Relaxed surfaces of SmTaB4 (Pbam)

Miller indices refer to the conventional cell with roughly a = 6.1 Å, b = 11.8 Å, c = 3.6 Å. A slab's termination, or an adsorbate's site, needn't be the most stable one. Unless it was free, the lattice is the bulk crystal's, which may come from another functional.

A (211) slab (80 B, 20 Sm and 20 Ta atoms), relaxed in r2SCAN+rVV10:
120
Lattice="9.5285 0 0 2.749 12.2248 0 0 0 25.8926" pbc="T T F"
Ta 2.4 0.41 8.008
Sm 7.245 1.188 8.015
B 3.91 6.019 7.96
B 8.374 6.1 8.047
Ta 6.097 6.606 7.97
Sm 11.012 7.258 8.007
B 8.159 7.751 7.995
B 7.418 12.118 8.036
B 2.81 12.219 8.014
B 4.419 1.558 8.062
B 3.435 9.235 8.283
B 9.288 3.208 8.372
Sm 2.527 3.547 8.481
B 4.215 7.769 8.619
Sm 6.3 9.704 8.558
Ta 10.951 10.406 8.649
B 0.509 1.652 8.695
B 3.778 10.876 8.718
Ta 7.23 4.234 8.756
B 4.947 4.789 8.803
B 9.478 4.889 8.81
B 9.013 9.072 8.777
B 8.65 11.097 8.806
B 5.282 2.903 8.891
B 1.825 1.268 10.102
B 10.698 5.468 10.141
B 5.877 5.672 10.143
B 5.533 7.463 10.087
B 4.85 11.604 10.106
Ta 3.501 6.127 10.163
B 9.705 11.764 10.182
Ta 9.332 -0.001 10.29
B 10.282 8.788 10.287
B 6.571 2.707 10.421
Sm 4.522 0.76 10.52
Sm 8.291 6.853 10.496
B 11.017 7.226 10.851
Sm 3.544 9.223 10.925
Ta 8.286 9.977 10.921
B 7.325 1.158 10.958
Sm 9.309 3.073 10.957
Ta 4.585 3.841 10.996
B 10.647 10.431 11.006
B 2.2 4.305 11.103
B 6.889 4.5 11.097
B 2.555 2.519 11.213
B 6.263 8.709 11.18
B 5.945 10.6 11.182
B 2.752 6.997 12.324
B 8.593 0.82 12.423
B 3.12 5.205 12.389
B 11.639 11.127 12.401
B 7.952 4.994 12.524
Ta 10.269 5.653 12.534
B 6.955 11.285 12.541
B 7.517 8.371 12.609
Ta 9.347 11.751 12.574
Sm 1.79 0.308 12.748
B 3.83 2.293 12.683
Sm 5.541 6.42 12.716
Sm 10.302 8.744 13.145
Sm 6.55 2.633 13.177
B 8.262 6.759 13.209
B 4.575 0.682 13.284
Ta 5.493 9.527 13.319
Ta 1.822 3.4 13.359
B 4.14 4.059 13.368
B 7.886 9.993 13.352
B 8.971 3.848 13.503
B 3.499 8.233 13.47
B 3.201 10.151 13.491
B 9.34 2.055 13.568
B 5.828 0.343 14.712
B 9.536 6.534 14.68
B 8.896 10.677 14.711
B 5.203 4.553 14.796
B 9.892 4.748 14.789
Ta 7.507 5.211 14.897
Sm 2.782 5.98 14.935
B 4.767 7.895 14.934
B 4.193 10.847 14.887
B 1.075 1.827 15.042
Ta 6.554 11.3 14.971
Sm 11.296 12.054 14.967
Sm 3.801 2.2 15.397
Sm 7.57 8.292 15.373
B 5.521 6.346 15.471
B 1.81 0.265 15.606
Ta 2.76 9.053 15.603
Ta 8.59 2.925 15.73
B 5.135 9.513 15.71
B 6.559 1.589 15.806
B 6.214 3.381 15.75
B 1.394 3.584 15.752
B 10.267 7.785 15.79
B 9.991 9.673 15.787
B 6.81 6.15 17.001
B 2.614 4.163 17.083
B 7.145 4.264 17.089
Ta 4.862 4.819 17.136
B 6.191 10.18 17.087
B 5.827 12.205 17.115
B 2.054 7.401 17.197
B 11.063 10.402 17.174
Ta 3.889 10.872 17.243
B 7.876 1.283 17.274
Sm 8.541 11.573 17.335
Sm 9.565 5.505 17.412
B 2.803 5.845 17.52
B 11.405 12.042 17.609
B 3.718 2.952 17.846
B 7.672 7.494 17.831
B 3.933 1.301 17.898
Sm 1.08 1.795 17.885
Ta 5.994 2.446 17.923
B 8.181 3.034 17.932
Sm 4.846 7.864 17.877
Ta 9.692 8.642 17.884
B 2.502 9.058 17.879
B 7.422 9.159 17.857

A (041) slab (80 B, 20 Sm and 20 Ta atoms), relaxed in r2SCAN+rVV10:
120
Lattice="6.1972 0 0 0 18.8005 0 0 0 25.8438" pbc="T T F"
Ta 5.408 1.543 7.969
B 0.058 3.716 8.013
B 4.56 3.698 7.999
Sm 5.419 6.455 7.977
B 3.825 8.57 7.983
Ta 3.888 10.943 7.969
B 3.041 13.117 8.013
B 4.736 13.098 7.999
Sm 3.877 15.855 7.977
B 5.471 17.97 7.983
B 0.805 8.742 8.301
B 2.294 18.142 8.301
Sm 2.316 2.231 8.537
Sm 0.783 11.632 8.537
Ta 2.275 6.928 8.631
B 5.392 9.273 8.635
Ta 0.824 16.328 8.631
B 3.904 18.673 8.635
B 2.368 9.331 8.737
B 0.731 18.731 8.737
B 3.344 4.749 8.792
B 1.26 4.792 8.776
B 5.952 14.149 8.792
B 1.838 14.192 8.776
B 4.42 1.098 10.049
B 4.876 10.498 10.049
B 0.149 1.102 10.1
B 3.831 5.897 10.15
B 2.949 10.502 10.1
B 5.465 15.298 10.15
B 0.825 6.014 10.304
Ta 3.926 8.32 10.256
B 2.273 15.415 10.304
Ta 5.369 17.72 10.256
Sm 5.44 3.703 10.477
Sm 3.856 13.103 10.477
Ta 2.292 4.223 10.912
B 5.382 6.509 10.882
Sm 0.792 8.826 10.919
Ta 0.806 13.623 10.912
B 3.913 15.909 10.882
Sm 2.306 18.226 10.919
B 2.388 6.631 10.992
B 0.71 16.031 10.992
B 3.259 2.007 11.144
B 6.036 11.407 11.144
B 1.317 2.035 11.182
B 1.782 11.435 11.182
B 4.911 7.702 12.346
B 4.384 17.102 12.346
B 2.936 7.728 12.381
B 0.162 17.128 12.381
B 3.799 3.111 12.505
Ta 3.912 5.546 12.537
B 5.497 12.512 12.505
Ta 5.384 14.947 12.537
B 0.848 3.228 12.62
B 2.251 12.628 12.62
Sm 5.413 0.935 12.711
Sm 3.883 10.336 12.711
Sm 0.784 6.014 13.133
Sm 2.314 15.414 13.133
B 5.349 3.721 13.223
B 3.946 13.121 13.223
Ta 2.285 1.403 13.306
B 2.399 3.838 13.338
Ta 0.813 10.803 13.306
B 0.7 13.238 13.338
B 1.813 8.648 13.498
B 6.035 8.622 13.463
B 1.286 18.048 13.498
B 3.261 18.022 13.463
B 2.938 4.942 14.7
B 4.88 4.914 14.662
B 0.161 14.343 14.7
B 4.415 14.315 14.662
B 3.809 0.318 14.852
Ta 3.905 2.726 14.932
Sm 3.891 7.523 14.924
B 5.487 9.719 14.852
Ta 5.391 12.126 14.932
Sm 5.405 16.924 14.924
B 0.815 0.44 14.962
B 2.284 9.84 14.962
Sm 0.757 3.247 15.367
Sm 2.341 12.647 15.367
B 5.372 0.935 15.54
B 3.924 10.335 15.54
Ta 0.828 8.03 15.588
Ta 2.271 17.43 15.588
B 2.366 1.052 15.694
B 6.048 5.847 15.743
B 0.732 10.452 15.694
B 3.248 15.247 15.743
B 1.777 5.851 15.795
B 1.321 15.251 15.795
B 2.853 2.2 17.052
B 4.937 2.157 17.068
B 5.466 7.019 17.107
B 0.245 11.6 17.052
B 4.359 11.558 17.068
B 3.83 16.419 17.107
Ta 3.922 0.022 17.213
B 2.294 7.077 17.209
Ta 5.373 9.422 17.213
B 0.805 16.477 17.209
Sm 3.881 4.718 17.307
Sm 5.414 14.118 17.307
B 3.903 7.608 17.542
B 5.392 17.008 17.542
B 6.139 3.233 17.831
B 1.638 3.251 17.844
B 3.156 12.633 17.831
B 1.461 12.652 17.844
Sm 0.778 0.494 17.867
Ta 0.79 5.407 17.875
B 0.726 7.779 17.86
Sm 2.32 9.895 17.867
Ta 2.309 14.807 17.875
B 2.372 17.18 17.86

A (110) slab (32 B, 8 Sm and 8 Ta atoms), relaxed in r2SCAN+rVV10:
48
Lattice="3.619 0 0 0 13.5023 0 0 0 26.2364" pbc="T T F"
Sm 0 7.672 7.785
B 1.809 5.492 7.948
B 1.809 3.832 8.224
B 1.809 9.528 8.671
Ta 0 4.817 9.045
Sm 0 1.59 9.114
B 1.809 11.191 9.433
B 1.809 13.028 9.362
B 1.809 6.445 9.507
B 1.809 8.184 9.864
B 1.809 3.427 9.976
Ta 0 9.754 10.021
Ta 0 12.332 10.514
B 1.809 5.106 10.771
B 1.809 0.346 10.952
B 1.809 2.13 11.249
B 1.809 10.838 11.276
Ta 0 3.727 11.535
Sm 0 6.953 11.597
B 1.809 9.052 11.595
B 1.809 12.393 12.22
B 1.809 4.968 12.561
Sm 0 0.893 12.99
B 1.809 3.086 12.982
Sm 0 10.485 13.246
B 1.809 8.291 13.254
B 1.809 6.409 13.676
B 1.809 12.487 14.016
B 1.809 2.326 14.641
Sm 0 4.425 14.64
Ta 0 7.65 14.702
B 1.809 0.54 14.96
B 1.809 9.247 14.988
B 1.809 11.031 15.285
B 1.809 6.271 15.466
Ta 0 12.547 15.722
Ta 0 1.623 16.215
B 1.809 7.95 16.261
B 1.809 3.194 16.373
B 1.809 4.932 16.729
B 1.809 0.186 16.804
B 1.809 11.852 16.874
Sm 0 9.787 17.123
Ta 0 6.561 17.192
B 1.809 1.849 17.565
B 1.809 7.545 18.013
B 1.809 5.886 18.288
Sm 0 3.705 18.452

A (131) slab (80 B, 20 Sm and 20 Ta atoms), relaxed in r2SCAN+rVV10 with the first 42 atoms held:
120
Lattice="7.1765 0 0 -1.7015 15.2251 0 0 0 27.679" pbc="T T F"
B 1.63 9.857 11.785
B 5.282 13.243 11.82
B 6.395 5.536 11.941
Sm 2.496 12.562 11.883
Ta 4.64 3.874 12
Sm 1.522 0.17 12.114
B 4.293 14.729 12.248
B 3.823 1.613 12.287
B 2.48 2.843 12.253
B -0.207 12.593 12.562
Ta 5.212 10.975 12.655
B 4.204 8.783 12.854
B 2.972 10.121 12.987
Ta 1.964 7.929 13.186
B 0.207 6.311 13.279
B 6.398 0.836 13.588
B 5.055 2.065 13.554
B 2.883 4.175 13.593
Sm 0.179 3.508 13.727
Ta 2.536 15.03 13.841
B 0.781 13.368 13.9
B 1.894 5.661 14.021
Sm 4.68 6.341 13.958
B 5.547 9.047 14.056
B -0.195 7.932 14.248
Sm 0.671 10.638 14.345
B 3.457 11.319 14.282
B 4.57 3.612 14.403
Ta 2.815 1.949 14.462
Sm 5.172 13.471 14.576
B 0.655 0.919 14.716
B 2.468 12.805 14.711
B 0.296 14.914 14.75
B 5.144 10.669 15.024
Ta 3.387 9.05 15.117
B 2.379 6.858 15.316
B 1.147 8.197 15.449
Ta 0.139 6.005 15.649
B 5.559 4.387 15.741
B 3.23 0.141 16.016
B 2.871 14.136 16.05
B 1.058 2.25 16.055
Ta 1.286 14.429 7.743
B 0.532 12.498 8.067
B -0.667 13.809 8.182
Ta 5.5 11.628 8.3
B 3.892 10.14 8.458
Sm 3.768 7.397 8.738
B 2.709 4.707 8.936
B 1.413 5.764 8.882
Ta 0.685 3.552 8.954
B -0.679 7.982 8.972
Sm 1.199 10.146 8.967
B 6.254 1.98 9.113
B 5.638 9.476 9.129
B 1.977 12.865 9.221
B 3.446 11.802 9.353
Sm 4.293 14.516 9.374
B -0.059 15.116 9.428
B 0.915 7.355 9.54
Sm 3.397 2.089 9.598
Ta 6.38 5.774 9.552
B 0.681 1.403 9.819
B 5.681 3.537 9.795
B 4.257 4.802 9.771
B 1.58 14.482 10.102
Ta -0.168 12.872 10.231
B -1.142 10.698 10.412
B 4.781 12.039 10.535
Ta 3.784 9.83 10.717
B 2.038 8.207 10.8
B 1.075 2.762 11.144
B -0.285 3.997 11.099
B 4.689 6.105 11.154
B 4.299 0.064 11.427
Ta 6.061 1.724 11.354
Sm 1.985 5.441 11.36
B 3.722 7.574 11.552
Sm -0.668 8.279 11.575
B 0.203 10.964 11.599
Sm 5.531 1.571 16.114
Sm 2.847 4.41 16.349
Ta 0.703 13.093 16.346
B -1.053 11.437 16.379
B 0.05 3.737 16.473
B 3.736 7.125 16.526
B 5.155 5.983 16.7
Sm 6.009 8.707 16.725
B 1.641 9.399 16.747
B 2.739 1.693 16.899
Sm 3.366 11.528 16.947
Ta 0.978 0.031 16.972
B 4.274 14.214 17.149
B 0.671 10.866 17.165
B 5.634 12.985 17.205
Ta 1.563 7.117 17.617
B 3.309 8.728 17.556
B 0.579 4.929 17.704
B -0.674 6.294 17.826
B 3.849 2.543 18.152
Ta 5.54 4.117 18.206
B 6.325 0.384 18.472
B 1.097 12.181 18.547
B -0.334 13.446 18.512
B 5.433 1.875 18.659
Ta -1.04 11.203 18.749
Sm 1.964 14.904 18.709
B 1.941 5.116 18.834
B 4.424 9.615 18.787
B 3.365 4.179 18.9
Sm 0.968 2.482 18.966
B -0.303 7.496 19.067
B 0.298 5.79 19.231
Sm 4.223 6.729 19.244
B -0.886 15.038 19.208
B 6.011 8.947 19.347
Ta 4.679 13.45 19.336
B 3.938 11.227 19.436
B 2.647 12.285 19.378
Sm 1.534 9.646 19.496

A (141) slab (80 B, 20 Sm and 20 Ta atoms), relaxed in r2SCAN+rVV10 with the first 45 atoms held:
120
Lattice="7.1765 0 0 0.1235 17.3254 0 0 0 25.8505" pbc="T T F"
Ta 2.815 0.661 10.991
B 2.121 15.708 10.954
B 1.894 4.397 11.082
Sm 4.68 5.08 11.116
B 0.779 16.93 11.095
B 4.57 2.315 11.169
B 6.981 6.613 11.629
B 5.547 7.744 11.597
Sm 0.671 9.278 12.11
B 3.457 9.96 12.144
B 0.781 12.043 12.058
B 4.696 14.753 12.131
Ta 2.536 13.697 12.235
B 3.353 15.975 12.272
B 2.379 5.398 12.534
Sm 5.531 0.053 12.649
B 1.058 0.732 12.61
B 5.559 2.891 12.603
Ta 3.387 7.596 12.648
Ta 0.139 4.506 12.742
Sm 5.172 12.049 12.741
B 5.144 9.211 12.787
B 2.468 11.37 12.78
B 1.147 6.704 12.856
B 0.296 13.453 13.118
B 0.069 2.142 13.246
Ta 1.114 15.731 13.155
B 2.745 0.06 13.332
Sm 2.855 2.825 13.28
B 6.13 14.675 13.259
B 5.156 4.359 13.793
B 3.722 5.489 13.761
B 6.133 9.788 14.222
Sm 6.023 7.023 14.274
B 1.632 7.706 14.308
B 2.871 12.498 14.295
Ta 0.711 11.442 14.399
B 1.528 13.72 14.436
B 0.554 3.144 14.698
B 3.734 0.636 14.767
Ta 1.562 5.342 14.812
Sm 3.829 15.124 14.813
B 6.533 15.803 14.774
Ta 5.491 2.251 14.906
Sm 3.347 9.794 14.905
Sm 4.377 13.793 7.8
Ta 6.003 0.723 7.946
B 4.514 16.466 7.851
B 0.86 1.877 8.067
B 7.084 14.308 8.099
B 6.742 2.933 8.15
Sm 1.937 4.604 8.267
B 5.932 9.848 8.308
Ta 6.933 11.948 8.319
B 2.14 7.408 8.399
Ta 3.741 8.947 8.407
Sm 1.655 16.504 8.354
B 4.67 5.157 8.524
B 6.151 15.782 8.468
B 4.785 11.154 8.568
B 1.383 13.649 8.616
B 3.835 0.612 8.769
Ta 4.535 2.866 8.824
B 2.408 1.866 8.916
B 3.814 6.644 8.917
Sm 6.555 7.353 8.867
B 6.256 4.447 9.008
B 1.641 8.892 9.493
B 0.173 9.962 9.479
B 2.579 14.283 9.873
Sm 2.482 11.535 9.968
B 5.288 12.205 9.988
Ta 4.358 15.944 10.04
B 6.539 16.995 10.005
B 5.056 0.899 10.12
B 0.205 5.12 10.416
B 4.224 7.657 10.374
B 2.851 2.986 10.47
Ta 5.197 9.843 10.495
Sm 0.154 2.311 10.57
Ta 1.953 6.733 10.571
B 6.965 11.461 10.623
B 4.292 13.615 10.602
B 2.975 8.962 10.695
Sm 6.96 14.299 10.665
B 0.671 9.109 14.934
B 6.473 4.43 15.037
B 3.312 6.968 14.985
Sm 1.016 0.576 15.305
B 5.64 11.194 15.279
B 4.277 12.422 15.405
Ta 6.466 13.475 15.358
B 5.523 17.217 15.406
B 1.05 15.119 15.517
B 3.362 2.156 15.894
B 1.891 3.233 15.885
B 4.443 7.643 16.394
Sm 4.139 4.738 16.536
B 6.906 5.458 16.477
B 1.111 10.224 16.488
Ta 6.158 9.227 16.58
B 6.86 11.477 16.622
B 5.908 0.954 16.94
B 6.039 6.933 16.875
B 4.656 13.63 16.925
B 2.189 15.749 16.929
Ta 6.998 3.075 17.041
B 1.368 4.661 16.97
Ta 3.697 0.167 17.112
B 4.729 2.243 17.075
Sm 1.57 7.484 17.127
Sm 1.975 12.88 17.054
B 3.962 9.148 17.291
B 3.771 15.104 17.335
B 2.658 10.203 17.37
Ta 4.698 11.362 17.47
B 6.31 12.94 17.545
Sm 6.425 15.611 17.659
B 1.549 17.112 17.729
B 0.225 0.811 17.759

A (201) slab (80 B, 20 Sm and 20 Ta atoms), relaxed in r2SCAN+rVV10:
120
Lattice="9.5285 0 0 0 11.9961 0 0 0 26.9978" pbc="T T F"
B 8.119 8.229 8.043
B 3.354 9.765 8.043
Sm 1.47 7.739 8.149
Sm 6.234 10.255 8.149
Ta 6.085 7.1 8.215
Ta 1.321 10.894 8.215
B 3.909 6.519 8.323
B 8.673 11.475 8.323
B 8.354 6.61 8.38
B 3.59 11.384 8.38
B 4.182 8.348 8.604
B 8.946 9.646 8.604
B 4.536 2.157 9.247
B 9.301 3.841 9.247
Sm 7.294 1.772 9.28
Sm 2.53 4.226 9.28
B 4.713 0.422 9.357
B 0.175 0.528 9.384
Ta 2.472 1.079 9.435
Ta 7.237 4.919 9.435
B 4.939 5.47 9.384
B 9.477 5.576 9.357
B 0.563 2.398 9.838
B 5.328 3.601 9.838
B 5.524 8.342 10.13
B 0.76 9.652 10.13
B 5.875 6.587 10.524
Ta 3.507 7.042 10.468
Ta 8.271 10.952 10.468
B 1.111 11.407 10.524
B 1.174 6.384 10.573
B 5.938 11.61 10.573
Sm 8.286 7.803 10.656
Sm 3.522 10.191 10.656
B 1.491 8.238 10.952
B 6.255 9.756 10.952
B 1.813 2.273 11.356
B 6.577 3.725 11.356
B 2.126 0.382 11.684
B 6.968 0.572 11.73
Ta 9.352 1.049 11.714
Ta 4.587 4.949 11.714
B 2.204 5.426 11.73
B 6.89 5.616 11.684
Sm 4.542 1.802 11.814
Sm 9.306 4.196 11.814
B 7.33 2.304 12.18
B 2.566 3.694 12.18
B 2.754 8.295 12.445
B 7.519 9.7 12.445
B 3.124 6.555 12.83
B 7.888 11.439 12.83
Ta 0.74 7.021 12.88
Sm 5.539 7.809 12.918
Sm 0.775 10.185 12.918
Ta 5.504 10.973 12.88
B 7.952 6.377 12.995
B 3.187 11.618 12.995
B 8.266 8.25 13.336
B 3.502 9.744 13.336
B 8.589 2.252 13.662
B 3.825 3.746 13.662
B 8.904 0.379 14.003
B 4.14 5.619 14.003
Ta 6.587 1.023 14.118
Sm 1.788 1.811 14.08
Sm 6.552 4.187 14.08
Ta 1.823 4.975 14.118
B 4.204 0.557 14.167
B 8.968 5.441 14.167
B 4.573 2.296 14.553
B 9.337 3.702 14.553
B 9.525 8.302 14.818
B 4.761 9.692 14.818
Sm 2.785 7.8 15.183
Sm 7.55 10.194 15.183
B 5.202 6.38 15.314
B 0.36 6.57 15.268
Ta 7.504 7.047 15.284
Ta 2.74 10.947 15.284
B 5.124 11.424 15.268
B 0.437 11.614 15.314
B 5.515 8.271 15.642
B 0.75 9.723 15.642
B 5.836 2.24 16.046
B 1.072 3.758 16.046
Sm 8.57 1.805 16.341
Sm 3.805 4.193 16.341
B 6.154 0.386 16.425
B 1.389 5.612 16.425
B 1.452 0.589 16.474
Ta 3.821 1.044 16.529
Ta 8.585 4.954 16.529
B 6.217 5.409 16.474
B 1.803 2.344 16.868
B 6.567 3.654 16.868
B 6.764 8.396 17.16
B 2 9.599 17.16
B 2.614 6.42 17.641
B 7.152 6.526 17.614
Ta 4.855 7.077 17.562
Ta 0.091 10.917 17.562
B 2.388 11.468 17.614
B 7.379 11.574 17.641
Sm 0.033 7.77 17.718
Sm 4.797 10.224 17.718
B 2.791 8.155 17.751
B 7.555 9.839 17.751
B 3.146 2.35 18.394
B 7.91 3.648 18.394
B 8.501 0.612 18.618
B 3.737 5.386 18.618
B 3.419 0.521 18.675
B 8.183 5.477 18.675
Ta 1.242 1.102 18.782
Sm 5.857 1.741 18.849
Sm 1.093 4.257 18.849
Ta 6.006 4.896 18.782
B 8.737 2.231 18.955
B 3.973 3.767 18.955

A (010) slab (16 B, 4 Sm and 4 Ta atoms), relaxed in r2SCAN+rVV10:
24
Lattice="3.619 0 0 0 6.1972 0 0 0 26.0769" pbc="T T F"
B 1.809 1.403 7.948
B 1.809 3.078 7.873
Sm 0 5.443 8.249
Ta 0 2.283 8.887
B 1.809 3.833 9.48
B 1.809 0.817 9.7
B 1.809 5.381 10.399
B 1.809 2.393 10.644
Ta 0 3.916 11.059
Sm 0 0.787 11.837
B 1.809 4.897 12.293
B 1.809 2.951 12.361
B 1.809 6.049 13.716
B 1.809 1.799 13.784
Sm 0 3.886 14.24
Ta 0 0.818 15.018
B 1.809 5.492 15.433
B 1.809 2.283 15.678
B 1.809 3.915 16.377
B 1.809 0.735 16.596
Ta 0 5.382 17.19
Sm 0 2.344 17.828
B 1.809 4.502 18.129
B 1.809 6.177 18.204

A (221) slab (80 B, 20 Sm and 20 Ta atoms), relaxed in r2SCAN+rVV10 with the first 45 atoms held:
120
Lattice="9.5285 0 0 -4.0305 12.8867 0 0 0 26.4395" pbc="T T F"
Sm 3.525 7.977 11.284
Ta 2.551 11.043 11.266
B 4.562 12.336 11.307
B 6.249 7.419 11.494
Ta -1.269 8.711 11.535
Sm -2.243 11.778 11.516
B 1.105 9.151 11.697
B 5.945 9.293 11.849
B 3.828 0.836 11.851
B 7.96 3.557 12.126
B 3.12 3.765 12.112
B 0.542 12.069 12.136
Ta 0.746 4.197 12.292
Sm 6.551 1.102 12.384
B 2.755 5.542 12.351
B 9.337 0.467 12.64
Sm 5.54 4.906 12.608
Ta 1.817 1.811 12.7
B -0.557 2.243 12.879
B 4.131 2.451 12.865
B -2.009 6.826 12.855
B -1.265 5.173 13.141
B 2.116 9.602 13.143
B -2.572 9.744 13.294
Sm 0.776 7.117 13.475
Ta -0.198 10.184 13.457
B 1.813 11.476 13.498
B 3.5 6.559 13.685
Ta 5.51 7.852 13.726
Sm 4.536 10.918 13.707
B -1.644 8.291 13.888
B 3.196 8.433 14.04
B -2.952 12.863 14.042
B 5.211 2.697 14.317
B 0.371 2.905 14.303
B -2.207 11.21 14.327
Ta 7.525 3.338 14.483
B 0.006 4.682 14.542
Sm 3.802 0.242 14.575
Sm 2.791 4.047 14.799
B 2.557 12.493 14.831
Ta 8.597 0.951 14.891
B 4.77 5.966 15.046
B 6.223 1.384 15.07
B 1.382 1.591 15.056
B 3.891 5.304 7.864
Sm 2.531 2.861 7.993
B -1.124 5.416 7.976
Ta 6.106 5.895 7.966
Sm 1.459 6.555 8.152
B -1.409 7.067 8.218
Ta 7.219 3.435 8.345
B 5.326 2.221 8.401
B 4.956 3.971 8.484
B -0.107 4.205 8.635
B 3.441 8.457 8.729
B 4.215 6.941 8.801
B -2.074 11.381 8.974
B 2.834 11.448 9.017
Ta 5.145 11.89 9.045
Sm 6.307 8.881 9.092
B -0.529 8.225 9.226
Sm 0.505 12.657 9.222
B 1.702 0.159 9.257
Ta 1.432 9.549 9.336
B 3.796 10.004 9.447
B -0.87 10.206 9.608
B 6.578 1.687 9.733
B 1.158 4.423 9.901
B 7.294 0.031 9.997
B 5.888 4.632 9.958
Ta 3.501 5.07 10.074
Sm -0.206 1.959 10.217
B 5.535 6.396 10.193
B 2.528 1.32 10.412
Ta 4.572 2.657 10.49
Sm -1.251 5.757 10.515
B 2.196 3.11 10.654
B 6.887 3.309 10.701
B 0.745 7.673 10.669
B 1.494 6.04 10.936
B 4.858 10.482 10.952
B 0.176 10.604 11.088
B 5.527 4.334 15.314
B -0.622 8.736 15.361
B 4.198 8.865 15.5
Sm 7.551 6.27 15.563
Ta -2.91 9.338 15.627
B -0.952 10.652 15.705
Sm 1.799 10.021 15.766
B 0.735 5.696 15.886
Ta 2.758 6.989 15.946
B 5.125 7.413 16.097
B 0.444 7.559 16.228
B 3.869 11.98 16.15
B 2.609 1.881 16.52
B 7.16 2.018 16.519
B 4.565 10.33 16.471
Ta 4.866 2.531 16.69
B 6.82 3.878 16.759
Sm -3.052 12.25 16.889
Sm 0.032 3.176 17.043
B -0.153 11.769 16.99
Ta 6.016 0.041 17.122
B 3.69 0.601 17.08
B 8.157 0.657 17.107
B 2.053 5.07 17.217
B 2.836 3.485 17.274
B 6.16 7.842 17.531
B 1.52 8.015 17.738
B 5.741 9.654 17.713
B 7.668 5.055 17.831
Sm 4.84 5.422 17.933
Ta 3.829 8.551 17.899
B 0.902 10.949 18.012
Ta 0.142 6.181 18.091
Sm -1.07 9.136 18.107
B 2.488 6.585 18.173
B 7.413 6.701 18.155
B 1.655 9.607 18.327

A (141) slab (80 B, 20 Sm and 20 Ta atoms), relaxed in r2SCAN+rVV10:
120
Lattice="7.1765 0 0 0.1235 17.3254 0 0 0 26.3109" pbc="T T F"
B 2.835 15.47 7.816
B 6.256 1.4 8.309
Sm 6.181 16.032 8.271
Ta 0.678 2.995 8.408
B 2.7 4.163 8.534
B 1.844 16.679 8.474
B 1.399 5.204 8.624
Sm 3.771 6.851 8.722
Ta 1.428 14.042 8.72
Sm 3.409 1.537 8.803
B 3.92 9.615 8.848
B 0.497 12.029 8.771
B 0.727 0.721 8.919
Ta 5.498 11.147 8.853
B 6.5 7.408 9.032
B 6.509 13.367 9.023
B 3.46 16.176 9.086
B 5.704 2.883 9.226
Ta 6.38 5.127 9.309
Sm 1.19 9.575 9.317
B 4.253 4.15 9.375
B 5.632 8.876 9.389
B 0.911 6.708 9.508
B 1.964 12.191 9.923
B 3.43 11.113 9.952
Sm 4.254 13.779 10.366
B 7.057 14.447 10.445
B 4.461 16.587 10.385
Ta 6.102 0.889 10.487
B 1.101 1.939 10.472
B 6.914 3.163 10.585
B 6.033 9.903 10.83
B 4.683 5.25 10.934
B 2.036 7.368 10.88
Ta 6.985 12.094 10.948
Sm 1.993 4.566 11.049
Ta 3.786 8.978 11.025
B 4.772 11.204 11.14
B 1.554 13.7 11.071
B 6.114 15.876 11.055
Sm 1.639 16.523 11.077
B 3.862 0.67 11.429
Ta 4.675 2.942 11.413
B 3.722 6.64 11.537
B 2.514 1.88 11.567
B 6.417 4.574 11.631
Sm 6.512 7.339 11.661
B 0.207 10.002 12.021
B 1.634 8.865 12.052
B 2.567 14.289 12.518
Sm 2.493 11.524 12.55
B 5.233 12.224 12.562
B 6.517 17 12.601
B 5.073 0.914 12.724
Ta 4.34 15.949 12.688
B 4.192 7.654 13.011
Sm 0.201 2.304 13.108
B 2.933 2.99 13.1
B 0.207 5.158 13.075
Ta 5.222 9.858 13.094
Ta 1.955 6.754 13.217
B 6.969 11.455 13.236
B 4.243 13.623 13.211
Sm 6.975 14.308 13.203
B 2.985 8.958 13.3
Ta 2.837 0.663 13.623
B 2.104 15.698 13.587
B 1.944 4.388 13.749
B 0.783 16.937 13.71
B 4.61 2.323 13.793
Sm 4.683 5.088 13.761
B 6.969 6.61 14.29
B 5.543 7.748 14.259
Sm 0.664 9.273 14.65
B 0.76 12.038 14.68
B 4.662 14.732 14.744
B 3.455 9.972 14.774
Ta 2.502 13.67 14.898
B 3.314 15.942 14.882
Sm 5.538 0.089 15.234
B 5.622 2.912 15.24
B 2.405 5.409 15.171
B 1.062 0.736 15.256
Ta 3.39 7.634 15.286
Sm 5.183 12.047 15.262
Ta 0.191 4.518 15.362
B 5.141 9.244 15.431
B 2.493 11.363 15.376
B 1.144 6.709 15.481
B 0.263 13.45 15.726
B 6.076 14.673 15.839
Ta 1.075 15.723 15.823
B 2.715 0.026 15.926
B 0.12 2.165 15.866
Sm 2.923 2.833 15.945
B 5.213 4.422 16.388
B 3.747 5.499 16.359
B 6.265 9.905 16.803
B 1.544 7.737 16.922
B 2.923 12.462 16.936
Sm 5.986 7.037 16.994
Ta 0.796 11.485 17.002
B 1.473 13.729 17.085
B 3.717 0.436 17.225
B 0.668 3.245 17.288
B 0.676 9.204 17.279
B 6.45 15.892 17.392
B 6.679 4.583 17.539
Ta 1.678 5.465 17.457
B 3.256 6.997 17.463
Sm 3.767 15.075 17.507
Ta 5.749 2.57 17.591
Sm 3.406 9.761 17.589
B 5.777 11.408 17.687
B 4.476 12.449 17.777
B 5.456 17.258 17.837
Ta 6.498 13.618 17.903
Sm 0.996 0.58 18.04
B 0.921 15.212 18.002
B 4.341 1.142 18.495
